Relaxed structures: P63mc BeO(10-10) on R-3m RbHoS2(0001)

7 cells of BeO(10-10) on 6 of RbHoS2(0001), with [2-423] along [1-100]; the film is strained by +4.5% and −2.1% in the plane and −0.1% along its normal. The learned potential PET-MAD placed the film on the substrate, for up to three pairs of terminations. DFT then relaxed up to 6 Å on each side of the interface, with the rest of the substrate held and the rest of the film rigid, and the same atoms of each slab alone.

The interface (98 Be, 18 Ho, 98 O, 18 Rb and 36 S atoms), relaxed in r2SCAN+rVV10:
268
Lattice="-6.0337 -3.4836 0 6.0337 -10.4507 0 0 0 53.76" pbc="T T F"
Rb 1.987 -10.465 7.039
Rb -0.024 -6.981 7.039
Rb -2.035 -3.498 7.039
S 0.001 -11.609 9.118
S 4.013 -11.615 9.094
S -2.011 -8.125 9.118
S 2.002 -8.131 9.094
S -4.022 -4.642 9.118
S -0.009 -4.648 9.094
Ho 1.989 -12.784 10.602
Ho -0.022 -9.3 10.602
Ho 4.033 -9.284 10.564
Ho -2.034 -5.817 10.602
Ho 2.021 -5.801 10.564
Ho 0.01 -2.317 10.564
S 6.018 -10.457 12.076
S 2.022 -10.442 12.077
S 0.01 -6.958 12.077
S 4.006 -6.974 12.076
S -2.001 -3.474 12.077
S 1.995 -3.49 12.076
Rb 0 -11.612 14.39
Rb -2.011 -8.128 14.39
Rb 2.011 -8.128 14.39
Rb -4.022 -4.645 14.39
Rb 0 -4.645 14.39
Rb -2.011 -1.161 14.39
S 0 -9.29 16.728
S 4.022 -9.29 16.728
S -2.011 -5.806 16.728
S 2.011 -5.806 16.728
S -4.022 -2.322 16.728
S 0 -2.322 16.728
Ho 2.011 -10.451 18.193
Ho 0 -6.967 18.193
Ho 4.022 -6.967 18.193
Ho -2.011 -3.484 18.193
Ho 2.011 -3.484 18.193
Ho 0 0 18.193
S 0 -11.612 19.657
S -2.011 -8.128 19.657
S 2.011 -8.128 19.657
S -4.022 -4.645 19.657
S 0 -4.645 19.657
S -2.011 -1.161 19.657
Rb 0 -9.29 21.995
Rb 4.022 -9.29 21.995
Rb -2.011 -5.806 21.995
Rb 2.011 -5.806 21.995
Rb -4.022 -2.322 21.995
Rb 0 -2.322 21.995
S 0.004 -13.919 24.333
S -4.001 -6.966 24.32
S 0.002 -6.982 24.343
S -2.016 -3.482 24.323
S -2.004 -10.453 24.352
S 1.99 -10.455 24.356
Ho -0.035 -11.63 25.831
Ho 4.041 -11.596 25.783
Ho -2.024 -8.132 25.821
Ho 2.032 -8.123 25.818
Ho -4.028 -4.66 25.794
Ho 0.026 -4.634 25.774
S 0.021 -2.314 27.229
S -0.008 -9.293 27.294
S 4.012 -9.313 27.311
S -2.003 -5.787 27.259
S 2.021 -5.785 27.262
S -4.02 -2.344 27.259
Rb -1.933 -3.399 29.234
Rb 1.919 -10.577 29.308
Rb 0.034 -6.927 29.275
O 0.505 -11.811 32.106
O 3.946 -7.833 32.125
O 1.354 -7.34 32.112
O -1.222 -6.843 32.112
O -3.811 -6.342 32.123
O -0.37 -2.369 32.114
O -2.952 -1.867 32.097
Be 0.212 -13.288 32.273
Be 3.67 -9.3 32.301
Be 1.078 -8.807 32.334
Be -1.516 -8.319 32.3
Be 1.941 -4.33 32.284
Be -0.641 -3.833 32.338
Be -3.241 -3.337 32.326
Be 1.903 -11.483 32.746
Be -0.681 -10.977 32.721
Be 2.769 -6.991 32.72
Be -2.409 -6.007 32.732
Be 1.042 -2.019 32.714
Be -1.542 -1.519 32.725
O 4.819 -10.276 32.776
O 2.235 -9.781 32.779
O -0.355 -9.279 32.786
O -2.943 -8.782 32.783
Be 0.179 -6.503 32.755
O 0.511 -4.807 32.785
O -2.08 -4.304 32.786
O -4.67 -3.804 32.784
O 1.8 -12.027 34.392
O -0.784 -11.531 34.395
Be 4.931 -9.698 34.413
Be 2.347 -9.198 34.422
Be -0.247 -8.705 34.422
Be -2.831 -8.206 34.414
O 2.659 -7.549 34.397
O 0.075 -7.051 34.397
O -2.51 -6.553 34.397
Be 0.624 -4.222 34.421
Be -1.969 -3.726 34.425
Be -4.56 -3.232 34.416
O 0.934 -2.573 34.396
O -1.652 -2.074 34.392
Be 3.199 -11.723 35.149
Be 0.61 -11.227 35.148
Be 4.06 -7.248 35.145
Be -3.7 -5.754 35.146
Be -0.251 -1.772 35.146
O 3.525 -10.029 35.155
O 0.939 -9.531 35.155
O -1.649 -9.034 35.156
Be 1.476 -6.748 35.15
Be -1.114 -6.25 35.15
O 1.8 -5.053 35.157
O -0.785 -4.554 35.156
O -3.374 -4.056 35.155
O -5.959 -3.56 35.156
Be 0.184 -13.449 36.709
O 0.507 -11.772 36.705
Be 3.631 -9.468 36.709
Be 1.046 -8.97 36.709
Be -1.54 -8.473 36.709
O 3.955 -7.791 36.705
O 1.369 -7.294 36.705
O -1.217 -6.796 36.705
O -3.803 -6.298 36.705
Be 1.907 -4.492 36.709
Be -0.678 -3.994 36.709
Be -3.264 -3.496 36.709
O -0.355 -2.317 36.705
O -2.941 -1.819 36.705
Be 1.908 -11.459 37.487
Be -0.678 -10.961 37.487
O 4.817 -10.28 37.492
O 2.231 -9.782 37.492
O -0.355 -9.284 37.492
O -2.941 -8.787 37.492
Be 2.77 -6.98 37.487
Be 0.184 -6.482 37.487
Be -2.402 -5.985 37.487
O 0.507 -4.805 37.492
O -2.079 -4.308 37.492
O -4.665 -3.81 37.492
Be 1.046 -2.003 37.487
Be -1.54 -1.506 37.487
O 1.8 -12.021 39.03
O -0.786 -11.524 39.03
Be 4.924 -9.717 39.035
Be 2.338 -9.219 39.035
Be -0.247 -8.722 39.035
Be -2.833 -8.224 39.035
O 2.662 -7.542 39.03
O 0.076 -7.045 39.03
O -2.51 -6.547 39.03
Be 0.614 -4.243 39.035
Be -1.971 -3.745 39.035
Be -4.557 -3.247 39.035
O 0.938 -2.566 39.03
O -1.648 -2.068 39.03
Be 3.201 -11.708 39.813
Be 0.615 -11.21 39.813
O 3.524 -10.031 39.818
O 0.938 -9.533 39.818
O -1.648 -9.036 39.818
Be 4.063 -7.229 39.813
Be 1.477 -6.731 39.813
Be -1.109 -6.234 39.813
Be -3.695 -5.736 39.813
O 1.8 -5.054 39.818
O -0.786 -4.557 39.818
O -3.372 -4.059 39.818
O -5.958 -3.561 39.818
Be -0.247 -1.755 39.813
Be 0.184 -13.449 41.361
O 0.507 -11.772 41.356
Be 3.631 -9.468 41.361
Be 1.046 -8.97 41.361
Be -1.54 -8.473 41.361
O 3.955 -7.791 41.356
O 1.369 -7.294 41.356
O -1.217 -6.796 41.356
O -3.803 -6.298 41.356
Be 1.907 -4.492 41.361
Be -0.678 -3.994 41.361
Be -3.264 -3.496 41.361
O -0.355 -2.317 41.356
O -2.941 -1.819 41.356
Be 1.908 -11.459 42.139
Be -0.678 -10.961 42.139
O 4.817 -10.28 42.143
O 2.231 -9.782 42.143
O -0.355 -9.284 42.143
O -2.941 -8.787 42.143
Be 2.77 -6.98 42.139
Be 0.184 -6.482 42.139
Be -2.402 -5.985 42.139
O 0.507 -4.805 42.143
O -2.079 -4.308 42.143
O -4.665 -3.81 42.143
Be 1.046 -2.003 42.139
Be -1.54 -1.506 42.139
O 1.799 -12.024 43.685
O -0.787 -11.527 43.685
Be 4.921 -9.734 43.694
Be 2.335 -9.236 43.694
Be -0.251 -8.739 43.694
Be -2.837 -8.241 43.694
O 2.66 -7.545 43.685
O 0.075 -7.048 43.685
O -2.511 -6.55 43.685
Be 0.611 -4.26 43.694
Be -1.975 -3.762 43.694
Be -4.561 -3.264 43.694
O 0.937 -2.569 43.685
O -1.649 -2.071 43.685
Be 3.203 -11.691 44.417
Be 0.618 -11.193 44.417
O 3.52 -10.041 44.449
O 0.934 -9.543 44.449
O -1.652 -9.046 44.449
Be 4.065 -7.212 44.417
Be 1.479 -6.715 44.417
Be -1.106 -6.217 44.417
Be -3.692 -5.719 44.417
O 1.796 -5.064 44.449
O -0.79 -4.567 44.449
O -3.375 -4.069 44.449
O -5.961 -3.571 44.449
Be -0.244 -1.738 44.417
O 0.504 -11.778 46.048
O 3.952 -7.797 46.048
O 1.366 -7.299 46.048
O -1.22 -6.801 46.048
O -3.806 -6.304 46.048
O -0.358 -2.322 46.048
O -2.944 -1.825 46.048
Be 0.18 -13.472 46.102
Be 3.628 -9.491 46.102
Be 1.042 -8.993 46.102
Be -1.544 -8.495 46.102
Be 1.904 -4.514 46.102
Be -0.682 -4.017 46.102
Be -3.268 -3.519 46.102
Be 1.937 -11.3 46.51
Be -0.649 -10.802 46.51
Be 2.799 -6.821 46.51
Be 0.213 -6.323 46.51
Be -2.373 -5.825 46.51
Be -4.959 -5.328 46.51
Be -1.511 -1.346 46.51
O 4.807 -10.329 46.726
O 2.222 -9.831 46.726
O -0.364 -9.333 46.726
O 3.084 -5.352 46.726
O 0.498 -4.854 46.726
O -2.088 -4.357 46.726
O -4.674 -3.859 46.726

The strained slab of P63mc BeO(10-10) alone (98 Be and 98 O atoms), relaxed in r2SCAN+rVV10:
196
Lattice="-6.0337 -3.4836 0 6.0337 -10.4507 0 0 0 28" pbc="T T F"
O 0.504 -11.816 6.688
O 3.951 -7.835 6.688
O 1.365 -7.337 6.688
O -1.221 -6.839 6.688
O -3.807 -6.342 6.688
O -0.359 -2.361 6.688
O -2.944 -1.863 6.688
Be 0.221 -13.284 6.893
Be 3.668 -9.303 6.893
Be 1.082 -8.805 6.893
Be -1.503 -8.307 6.893
Be 1.944 -4.326 6.893
Be -0.641 -3.829 6.893
Be -3.227 -3.331 6.893
Be 1.91 -11.475 7.305
Be -0.676 -10.977 7.305
Be 2.772 -6.996 7.305
Be 0.186 -6.499 7.305
Be -2.4 -6.001 7.305
Be 1.048 -2.02 7.305
Be -1.538 -1.522 7.305
O 4.822 -10.274 7.361
O 2.236 -9.776 7.361
O -0.35 -9.278 7.361
O -2.935 -8.781 7.361
O 0.513 -4.8 7.361
O -2.073 -4.302 7.361
O -4.659 -3.804 7.361
O 1.804 -12.026 8.972
O -0.782 -11.529 8.971
Be 4.934 -9.697 8.997
Be 2.348 -9.199 8.997
Be -0.238 -8.702 8.997
Be -2.824 -8.204 8.997
O 2.666 -7.547 8.971
O 0.08 -7.05 8.972
O -2.506 -6.552 8.971
Be 0.624 -4.223 8.997
Be -1.962 -3.725 8.997
Be -4.548 -3.228 8.997
O 0.942 -2.571 8.971
O -1.644 -2.073 8.971
Be 3.203 -11.723 9.724
Be 0.617 -11.226 9.724
O 3.529 -10.027 9.732
O 0.944 -9.53 9.732
O -1.643 -9.032 9.733
Be 4.065 -7.245 9.724
Be 1.479 -6.747 9.724
Be -1.107 -6.249 9.724
Be -3.693 -5.751 9.724
O 1.806 -5.051 9.732
O -0.78 -4.553 9.732
O -3.366 -4.056 9.732
O -5.952 -3.558 9.732
Be -0.245 -1.77 9.724
Be 0.189 -13.448 11.285
O 0.513 -11.771 11.281
Be 3.637 -9.466 11.285
Be 1.051 -8.969 11.285
Be -1.535 -8.471 11.285
O 3.96 -7.79 11.281
O 1.375 -7.292 11.281
O -1.211 -6.794 11.281
O -3.797 -6.297 11.281
Be 1.913 -4.49 11.285
Be -0.673 -3.992 11.285
Be -3.258 -3.494 11.285
O -0.349 -2.315 11.281
O -2.935 -1.818 11.281
Be 1.914 -11.457 12.063
Be -0.672 -10.959 12.063
O 4.822 -10.278 12.068
O 2.236 -9.78 12.068
O -0.349 -9.283 12.068
O -2.935 -8.785 12.068
Be 2.775 -6.978 12.063
Be 0.19 -6.481 12.063
Be -2.396 -5.983 12.063
O 0.513 -4.804 12.068
O -2.073 -4.306 12.068
O -4.659 -3.808 12.068
Be 1.052 -2.002 12.063
Be -1.534 -1.504 12.063
O 1.806 -12.02 13.606
O -0.78 -11.522 13.606
Be 4.93 -9.715 13.611
Be 2.344 -9.217 13.611
Be -0.242 -8.72 13.611
Be -2.828 -8.222 13.611
O 2.667 -7.541 13.606
O 0.082 -7.043 13.606
O -2.504 -6.545 13.606
Be 0.62 -4.241 13.611
Be -1.966 -3.743 13.611
Be -4.551 -3.246 13.611
O 0.944 -2.564 13.606
O -1.642 -2.067 13.606
Be 3.206 -11.706 14.389
Be 0.621 -11.208 14.389
O 3.529 -10.029 14.393
O 0.943 -9.531 14.393
O -1.642 -9.034 14.393
Be 4.068 -7.227 14.389
Be 1.483 -6.729 14.389
Be -1.103 -6.232 14.389
Be -3.689 -5.734 14.389
O 1.806 -5.053 14.393
O -0.78 -4.555 14.393
O -3.366 -4.057 14.393
O -5.952 -3.56 14.393
Be -0.241 -1.753 14.389
Be 0.189 -13.448 15.936
O 0.513 -11.771 15.932
Be 3.637 -9.466 15.936
Be 1.051 -8.969 15.936
Be -1.535 -8.471 15.936
O 3.96 -7.79 15.932
O 1.375 -7.292 15.932
O -1.211 -6.794 15.932
O -3.797 -6.297 15.932
Be 1.913 -4.49 15.936
Be -0.673 -3.992 15.936
Be -3.258 -3.494 15.936
O -0.349 -2.315 15.932
O -2.935 -1.818 15.932
Be 1.914 -11.457 16.714
Be -0.672 -10.959 16.714
O 4.822 -10.278 16.719
O 2.236 -9.78 16.719
O -0.349 -9.283 16.719
O -2.935 -8.785 16.719
Be 2.775 -6.978 16.714
Be 0.19 -6.481 16.714
Be -2.396 -5.983 16.714
O 0.513 -4.804 16.719
O -2.073 -4.306 16.719
O -4.659 -3.808 16.719
Be 1.052 -2.002 16.714
Be -1.534 -1.504 16.714
O 1.804 -12.023 18.261
O -0.782 -11.525 18.261
Be 4.926 -9.732 18.27
Be 2.341 -9.235 18.27
Be -0.245 -8.737 18.27
Be -2.831 -8.239 18.27
O 2.666 -7.544 18.261
O 0.08 -7.046 18.261
O -2.505 -6.548 18.261
Be 0.617 -4.258 18.27
Be -1.969 -3.76 18.27
Be -4.555 -3.263 18.27
O 0.942 -2.567 18.261
O -1.643 -2.07 18.261
Be 3.209 -11.689 18.993
Be 0.623 -11.192 18.993
O 3.526 -10.039 19.025
O 0.94 -9.542 19.025
O -1.646 -9.044 19.025
Be 4.071 -7.21 18.993
Be 1.485 -6.713 18.993
Be -1.101 -6.215 18.993
Be -3.687 -5.717 18.993
O 1.802 -5.063 19.025
O -0.784 -4.565 19.025
O -3.37 -4.067 19.025
O -5.955 -3.57 19.025
Be -0.239 -1.736 18.993
O 0.51 -11.776 20.624
O 3.958 -7.795 20.624
O 1.372 -7.297 20.624
O -1.214 -6.8 20.624
O -3.8 -6.302 20.624
O -0.352 -2.321 20.624
O -2.938 -1.823 20.624
Be 0.186 -13.47 20.677
Be 3.634 -9.489 20.677
Be 1.048 -8.991 20.677
Be -1.538 -8.494 20.677
Be 1.91 -4.513 20.677
Be -0.676 -4.015 20.677
Be -3.262 -3.517 20.677
Be 1.943 -11.298 21.085
Be -0.643 -10.8 21.085
Be 2.805 -6.819 21.085
Be 0.219 -6.321 21.085
Be -2.367 -5.824 21.085
Be -4.953 -5.326 21.085
Be -1.505 -1.345 21.085
O 4.813 -10.327 21.302
O 2.227 -9.829 21.302
O -0.359 -9.332 21.302
O 3.089 -5.35 21.302
O 0.503 -4.853 21.302
O -2.083 -4.355 21.302
O -4.668 -3.857 21.302
